Relaxed crystal structures

Nb5S6F6 (C2/c), relaxed in r2SCAN+rVV10:
{"group": "C2/c", "cell": {"a": 9.949, "b": 5.759, "c": 20.763, "beta": 90.69}, "sites": [["Nb", "4e", 0, 0.0009, 0.25], ["Nb", "8f", 0.1662, 0.4972, 0.5917], ["Nb", "8f", 0.1661, 0.4982, 0.7501], ["S", "8f", 0.0031, 0.3282, 0.826], ["S", "8f", 0.1651, 0.165, 0.1739], ["S", "8f", 0.1677, 0.1685, 0.3256], ["F", "8f", 0.0145, 0.3569, 0.0559], ["F", "8f", 0.1662, 0.2093, 0.551], ["F", "8f", 0.1887, 0.1314, 0.9499]]}

Nb10S18F3 (P3m1), relaxed in r2SCAN+rVV10:
{"group": "P3m1", "cell": {"a": 10.027, "c": 8.068}, "sites": [["Nb", "1a", 0, 0, 0.2015], ["Nb", "1b", "1/3", "2/3", 0.1964], ["Nb", "1c", "2/3", "1/3", 0.2], ["Nb", "6e", 0.3406, 0.0056, 0.1979], ["Nb", "1a", 0, 0, 0.5951], ["S", "3d", 0.1132, 0.8868, 0.3919], ["S", "3d", 0.4442, 0.5558, 0.3913], ["S", "3d", 0.7772, 0.2228, 0.394], ["S", "3d", 0.1121, 0.8879, 0.0129], ["S", "3d", 0.4444, 0.5556, 0.0035], ["S", "3d", 0.777, 0.223, 0.0039], ["F", "3d", 0.9043, 0.0957, 0.6959]]}

Nb10S16F3 (P3m1), relaxed in r2SCAN+rVV10:
{"group": "P3m1", "cell": {"a": 6.686, "c": 13.714}, "sites": [["Nb", "1b", "1/3", "2/3", 0.127], ["Nb", "3d", 0.8341, 0.1659, 0.1259], ["Nb", "1b", "1/3", "2/3", 0.3544], ["Nb", "1a", 0, 0, 0.5643], ["Nb", "3d", 0.5037, 0.4963, 0.5626], ["Nb", "1a", 0, 0, 0.8123], ["S", "1a", 0, 0, 0.0109], ["S", "3d", 0.4994, 0.5006, 0.0137], ["S", "1a", 0, 0, 0.2382], ["S", "3d", 0.5009, 0.4991, 0.2409], ["S", "1c", "2/3", "1/3", 0.4475], ["S", "3d", 0.16, 0.84, 0.4503], ["S", "1c", "2/3", "1/3", 0.6769], ["S", "3d", 0.1677, 0.8323, 0.6782], ["F", "3d", 0.8446, 0.1554, 0.8421]]}

Nb10S16F3 (R3m), relaxed in r2SCAN+rVV10:
{"group": "R3m", "cell": {"a": 6.683, "c": 42.844}, "sites": [["Nb", "3a", "1/3", "2/3", 0.0423], ["Nb", "9b", 0.8378, 0.1622, 0.0426], ["Nb", "3a", "1/3", "2/3", 0.1144], ["Nb", "3a", 0, 0, 0.184], ["Nb", "9b", 0.504, 0.496, 0.1831], ["Nb", "3a", 0, 0, 0.2588], ["S", "3a", 0, 0, 0.0058], ["S", "9b", 0.5013, 0.4987, 0.0066], ["S", "3a", 0, 0, 0.0794], ["S", "9b", 0.5003, 0.4997, 0.0791], ["S", "3a", "2/3", "1/3", 0.1462], ["S", "9b", 0.1613, 0.8387, 0.1471], ["S", "3a", "2/3", "1/3", 0.2202], ["S", "9b", 0.1696, 0.8304, 0.22], ["F", "9b", 0.8565, 0.1435, 0.2775]]}

Nb5S8F2 (R3m), relaxed in r2SCAN+rVV10:
{"group": "R3m", "cell": {"a": 6.695, "c": 46.104}, "sites": [["Nb", "3a", "1/3", "2/3", 0.0394], ["Nb", "9b", 0.8385, 0.1615, 0.0396], ["Nb", "3a", "1/3", "2/3", 0.1083], ["Nb", "3a", 0, 0, 0.1695], ["Nb", "9b", 0.503, 0.497, 0.1687], ["Nb", "3a", 0, 0, 0.2469], ["S", "3a", 0, 0, 0.0055], ["S", "9b", 0.5014, 0.4986, 0.0065], ["S", "3a", 0, 0, 0.074], ["S", "9b", 0.4998, 0.5002, 0.0734], ["S", "3a", "2/3", "1/3", 0.1347], ["S", "9b", 0.159, 0.841, 0.1355], ["S", "3a", "2/3", "1/3", 0.2024], ["S", "9b", 0.1671, 0.8329, 0.2032], ["F", "9b", 0.841, 0.159, 0.2514], ["F", "3a", 0, 0, 0.287]]}

Nb7S12F (P31m), relaxed in r2SCAN+rVV10:
{"group": "P31m", "cell": {"a": 11.615, "c": 15.048}, "sites": [["Nb", "1a", 0, 0, 0.3821], ["Nb", "2b", "1/3", "2/3", 0.3785], ["Nb", "3c", 0.5023, 0, 0.3803], ["Nb", "6d", 0.8393, 0.6663, 0.3805], ["Nb", "1a", 0, 0, 0.594], ["Nb", "2b", "1/3", "2/3", 0.5943], ["Nb", "3c", 0.6663, 0, 0.7794], ["Nb", "3c", 0.1675, 0, 0.7734], ["Nb", "6d", 0.501, 0.6666, 0.7736], ["Nb", "1a", 0, 0, 0.1469], ["S", "3c", 0.6644, 0, 0.2765], ["S", "3c", 0.1656, 0, 0.2785], ["S", "6d", 0.5015, 0.6677, 0.2782], ["S", "3c", 0.6656, 0, 0.4849], ["S", "3c", 0.1671, 0, 0.484], ["S", "6d", 0.4994, 0.6675, 0.4836], ["S", "3c", 0.3333, 0, 0.671], ["S", "3c", 0.8237, 0, 0.6722], ["S", "6d", 0.1572, 0.6666, 0.6725], ["S", "3c", 0.3332, 0, 0.8765], ["S", "3c", 0.8344, 0, 0.8779], ["S", "6d", 0.1688, 0.6667, 0.8789], ["F", "3c", 0.8412, 0, 0.1314], ["F", "1a", 0, 0, 0.0238]]}

Nb22S36F7 (Cm), relaxed in r2SCAN+rVV10:
{"group": "Cm", "cell": {"a": 17.406, "b": 10.051, "c": 17.498, "beta": 104.53}, "sites": [["Nb", "2a", 0, 0, 0], ["Nb", "2a", 0.0452, 0, 0.6644], ["Nb", "2a", 0.0949, 0, 0.8491], ["Nb", "2a", 0.1786, 0, 0.317], ["Nb", "2a", 0.3311, 0, 0.475], ["Nb", "2a", 0.3797, 0, 0.6667], ["Nb", "2a", 0.5156, 0, 0.315], ["Nb", "2a", 0.6637, 0, 0.4724], ["Nb", "2a", 0.7125, 0, 0.6662], ["Nb", "2a", 0.8481, 0, 0.3118], ["Nb", "4b", 0.0107, 0.1627, 0.3125], ["Nb", "4b", 0.0456, 0.3347, 0.6657], ["Nb", "4b", 0.178, 0.3374, 0.3149], ["Nb", "4b", 0.2131, 0.1672, 0.6658], ["Nb", "4b", 0.3472, 0.1689, 0.3163], ["Nb", "4b", 0.3788, 0.3328, 0.665], ["S", "2a", 0.047, 0, 0.2225], ["S", "2a", 0.0894, 0, 0.4058], ["S", "2a", 0.2448, 0, 0.5732], ["S", "2a", 0.2913, 0, 0.7566], ["S", "2a", 0.3785, 0, 0.2255], ["S", "2a", 0.4316, 0, 0.4064], ["S", "2a", 0.5785, 0, 0.5729], ["S", "2a", 0.624, 0, 0.757], ["S", "2a", 0.7112, 0, 0.2218], ["S", "2a", 0.7658, 0, 0.4051], ["S", "2a", 0.9113, 0, 0.5746], ["S", "2a", 0.9574, 0, 0.7572], ["S", "4b", 0.0449, 0.3335, 0.222], ["S", "4b", 0.0791, 0.1677, 0.5758], ["S", "4b", 0.0872, 0.3213, 0.4055], ["S", "4b", 0.1246, 0.1677, 0.7593], ["S", "4b", 0.2127, 0.1655, 0.2256], ["S", "4b", 0.2443, 0.3341, 0.5725], ["S", "4b", 0.2548, 0.1772, 0.4067], ["S", "4b", 0.2915, 0.3328, 0.7563], ["S", "4b", 0.3771, 0.3304, 0.2208], ["S", "4b", 0.4115, 0.1666, 0.5728], ["S", "4b", 0.4251, 0.3361, 0.4052], ["S", "4b", 0.4574, 0.1666, 0.757], ["F", "2a", 0.1931, 0, 0.9216], ["F", "2a", 0.914, 0, 0.9122], ["F", "2a", 0.9218, 0, 0.0541], ["F", "4b", 0.0472, 0.1415, 0.0605], ["F", "4b", 0.0476, 0.119, 0.923]]}

ZrNb21S36F7 (Cm), no spin, relaxed in r2SCAN+rVV10:
{"group": "Cm", "cell": {"a": 17.419, "b": 10.058, "c": 18.136, "beta": 90.29}, "sites": [["Nb", "2a", 0, 0, 0.478], ["Nb", "2a", 0.3334, 0, 0.477], ["Nb", "2a", 0.6666, 0, 0.4767], ["Nb", "4b", 0.1672, 0.1676, 0.4777], ["Nb", "4b", 0.8326, 0.1671, 0.4777], ["Nb", "4b", 0.0002, 0.3346, 0.4777], ["Nb", "2a", 0.3343, 0, 0.6582], ["Nb", "2a", 0.6676, 0, 0.6554], ["Nb", "2a", 0.1099, 0, 0.8075], ["Nb", "4b", 0.9476, 0.1623, 0.8075], ["Nb", "2a", 0.4434, 0, 0.8048], ["Nb", "4b", 0.7809, 0.6625, 0.8048], ["Nb", "2a", 0.7809, 0, 0.8031], ["Nb", "4b", 0.6121, 0.1688, 0.8031], ["Zr", "2a", 0.999, 0, 0.2997], ["Nb", "2a", 0.0013, 0, 0.1252], ["S", "2a", 0.1124, 0, 0.39], ["S", "4b", 0.9431, 0.1694, 0.3899], ["S", "2a", 0.4445, 0, 0.3927], ["S", "4b", 0.777, 0.6674, 0.3928], ["S", "2a", 0.7769, 0, 0.3924], ["S", "4b", 0.6109, 0.166, 0.3924], ["S", "2a", 0.1119, 0, 0.5611], ["S", "4b", 0.9447, 0.1673, 0.561], ["S", "2a", 0.4443, 0, 0.5643], ["S", "4b", 0.7786, 0.6658, 0.5643], ["S", "2a", 0.7783, 0, 0.5641], ["S", "4b", 0.6115, 0.1667, 0.5641], ["S", "2a", 0.892, 0, 0.7204], ["S", "4b", 0.5559, 0.3361, 0.7204], ["S", "2a", 0.2154, 0, 0.7205], ["S", "4b", 0.8942, 0.3211, 0.7205], ["S", "2a", 0.5499, 0, 0.7191], ["S", "4b", 0.727, 0.8229, 0.7191], ["S", "2a", 0.8887, 0, 0.8922], ["S", "4b", 0.559, 0.3297, 0.8922], ["S", "2a", 0.2245, 0, 0.8915], ["S", "4b", 0.891, 0.3335, 0.8916], ["S", "2a", 0.5585, 0, 0.8879], ["S", "4b", 0.724, 0.8345, 0.8879], ["F", "2a", 0.9175, 0, 0.2201], ["F", "4b", 0.0411, 0.1237, 0.2218], ["F", "2a", 0.1067, 0, 0.117], ["F", "4b", 0.9486, 0.1574, 0.1141], ["F", "2a", 0.003, 0, 0.0234]]}

Nb7S12F (Cm), relaxed in r2SCAN+rVV10:
{"group": "Cm", "cell": {"a": 11.63, "b": 20.116, "c": 14.195, "beta": 82.1}, "sites": [["Nb", "2a", 0.1675, 0, 0], ["Nb", "2a", 0.9491, 0, 0.2835], ["Nb", "4b", 0.9529, 0.3331, 0.2831], ["Nb", "2a", 0.4559, 0, 0.2857], ["Nb", "4b", 0.458, 0.3338, 0.2843], ["Nb", "4b", 0.702, 0.2526, 0.2839], ["Nb", "4b", 0.7031, 0.5874, 0.2853], ["Nb", "4b", 0.7002, 0.0805, 0.2845], ["Nb", "2a", 0.9157, 0, 0.5118], ["Nb", "4b", 0.9158, 0.3326, 0.5132], ["Nb", "2a", 0.5494, 0, 0.7106], ["Nb", "4b", 0.5492, 0.3337, 0.7118], ["Nb", "2a", 0.0479, 0, 0.7053], ["Nb", "4b", 0.0515, 0.333, 0.7049], ["Nb", "4b", 0.7996, 0.0837, 0.7044], ["Nb", "4b", 0.8016, 0.4156, 0.7053], ["Nb", "4b", 0.7999, 0.2495, 0.7055], ["S", "2a", 0.6369, 0, 0.1732], ["S", "4b", 0.639, 0.3332, 0.1724], ["S", "2a", 0.1389, 0, 0.1771], ["S", "4b", 0.1389, 0.3333, 0.1755], ["S", "4b", 0.8858, 0.0842, 0.1758], ["S", "4b", 0.8885, 0.417, 0.1761], ["S", "4b", 0.8883, 0.2492, 0.1749], ["S", "2a", 0.6006, 0, 0.3968], ["S", "4b", 0.6012, 0.333, 0.3965], ["S", "2a", 0.1009, 0, 0.3925], ["S", "4b", 0.1005, 0.333, 0.3945], ["S", "4b", 0.8509, 0.0834, 0.3955], ["S", "4b", 0.8515, 0.4161, 0.3964], ["S", "4b", 0.8519, 0.2499, 0.395], ["S", "2a", 0.2348, 0, 0.599], ["S", "4b", 0.2354, 0.3331, 0.5952], ["S", "2a", 0.7258, 0, 0.5963], ["S", "4b", 0.7257, 0.3331, 0.5974], ["S", "4b", 0.9897, 0.0879, 0.5966], ["S", "4b", 0.9897, 0.2448, 0.5974], ["S", "4b", 0.9901, 0.421, 0.5965], ["S", "2a", 0.1988, 0, 0.8144], ["S", "4b", 0.1984, 0.3335, 0.8151], ["S", "2a", 0.6995, 0, 0.8172], ["S", "4b", 0.7002, 0.333, 0.8185], ["S", "4b", 0.9449, 0.0823, 0.8173], ["S", "4b", 0.9473, 0.2508, 0.8181], ["S", "4b", 0.9487, 0.4152, 0.8169], ["F", "4b", 0.2818, 0.0659, -0.0064], ["F", "4b", 0.056, 0.0664, -0.0062]]}

Nb7S12F (R3), relaxed in r2SCAN+rVV10:
{"group": "R3", "cell": {"a": 11.961, "c": 18.086}, "sites": [["Nb", "3a", 0, 0, 0], ["Nb", "9b", 0.2311, 0.9187, 0.0005], ["Nb", "9b", 0.4605, 0.8436, 0.0013], ["Nb", "9b", 0.7649, 0.0697, 0.0007], ["Nb", "9b", 0.5377, 0.1507, 0.0057], ["Nb", "3a", "2/3", "1/3", 0.1534], ["S", "9b", 0.5584, 0.592, 0.0887], ["S", "9b", 0.8036, 0.5275, 0.0902], ["S", "9b", 0.1076, 0.7427, 0.0876], ["S", "9b", 0.8724, 0.8218, 0.0847], ["S", "9b", 0.5598, 0.5873, 0.9169], ["S", "9b", 0.7921, 0.51, 0.9193], ["S", "9b", 0.1063, 0.7395, 0.9138], ["S", "9b", 0.8712, 0.8188, 0.9128], ["F", "3a", "1/3", "2/3", 0.0663], ["F", "3a", "1/3", "2/3", 0.9363]]}
